Relaxed structures: Al0.75Ga0.25P/AlAs0.8125P0.1875 on GaAs(001)

Each layer is strained to the substrate's lattice, and an alloy is one quasirandom cell.

A superlattice of the two layers (Al43As20Ga5P28), relaxed in r2SCAN:
96
Lattice="7.9917 0 0 0 7.9917 0 0 0 32.5951" pbc="T T T"
Ga 3.996 4.033 0.635
Al 3.996 7.948 0.638
Al 0 4.001 0.656
Al 0 7.987 0.657
P 2.004 4.005 1.968
P 5.988 4.004 1.967
P 2.004 7.982 1.965
P 5.987 7.983 1.964
Al 2.006 1.997 3.271
Al 5.986 1.997 3.271
Al 1.997 5.994 3.289
Al 5.994 5.994 3.288
P 0 1.998 4.58
P 3.996 1.998 4.588
P 3.997 5.994 4.593
P 7.99 5.993 4.601
Al 0.001 0.005 5.907
Ga 3.997 0.002 5.912
Al 0.001 3.99 5.907
Ga 3.997 3.993 5.912
P 1.998 0.001 7.23
P 5.994 0 7.226
P 1.997 3.995 7.229
P 5.995 3.995 7.225
Al 2.001 2 8.54
Ga 5.99 1.999 8.54
Al 2 5.992 8.54
Al 5.99 5.992 8.542
P 0.001 1.998 9.856
P 3.996 1.997 9.858
P 0 5.994 9.853
P 3.995 5.994 9.855
Al 3.998 0.001 11.175
Al 7.99 0 11.168
Ga 3.997 3.994 11.173
Al 7.99 3.996 11.168
P 1.996 0.003 12.486
P 5.996 0.002 12.488
P 1.995 3.994 12.49
P 5.997 3.994 12.492
Al 1.994 1.998 13.805
Al 5.998 1.998 13.806
Al 1.998 5.994 13.797
Al 5.994 5.994 13.799
P 0 1.999 15.132
P 3.996 1.998 15.116
P 0 5.993 15.112
P 3.995 5.994 15.113
Al 3.996 -0.001 16.431
Al 0 4.007 16.444
Al 3.996 3.997 16.431
Al 0 7.981 16.442
As 2.003 4.006 17.853
As 5.989 4.006 17.853
As 2.003 7.982 17.853
As 5.989 7.982 17.852
Al 1.996 1.998 19.249
Al 5.996 1.998 19.249
Al 2.037 5.994 19.287
Al 5.955 5.994 19.287
As 0 1.998 20.672
As 3.996 1.998 20.653
As 0 5.994 20.67
P 3.996 5.994 20.652
Al 3.996 4.038 22.022
Al 3.996 7.95 22.022
Al 0 3.999 22.089
Al 0 7.989 22.088
As 2.022 4.002 23.472
As 5.969 4.002 23.472
As 2.022 7.986 23.471
As 5.969 7.986 23.471
Al 2.05 1.998 24.883
Al 5.941 1.998 24.883
Al 2.044 5.994 24.892
Al 5.947 5.994 24.892
As 0 1.998 26.255
P 3.996 1.998 26.258
As 0 5.995 26.254
P 3.996 5.994 26.259
Al 3.996 0.001 27.585
Al 3.996 3.996 27.584
Al 0 4.003 27.667
Al 0 7.985 27.669
As 2.024 4.006 29.041
As 5.968 4.006 29.041
As 2.025 7.983 29.044
As 5.966 7.983 29.044
Al 2.009 2 30.439
Al 5.983 2 30.439
Al 2.054 5.993 30.479
Al 5.937 5.992 30.479
As 0 1.998 31.841
As 0 5.994 31.834
As 3.996 1.993 31.859
P 3.996 5.994 31.861
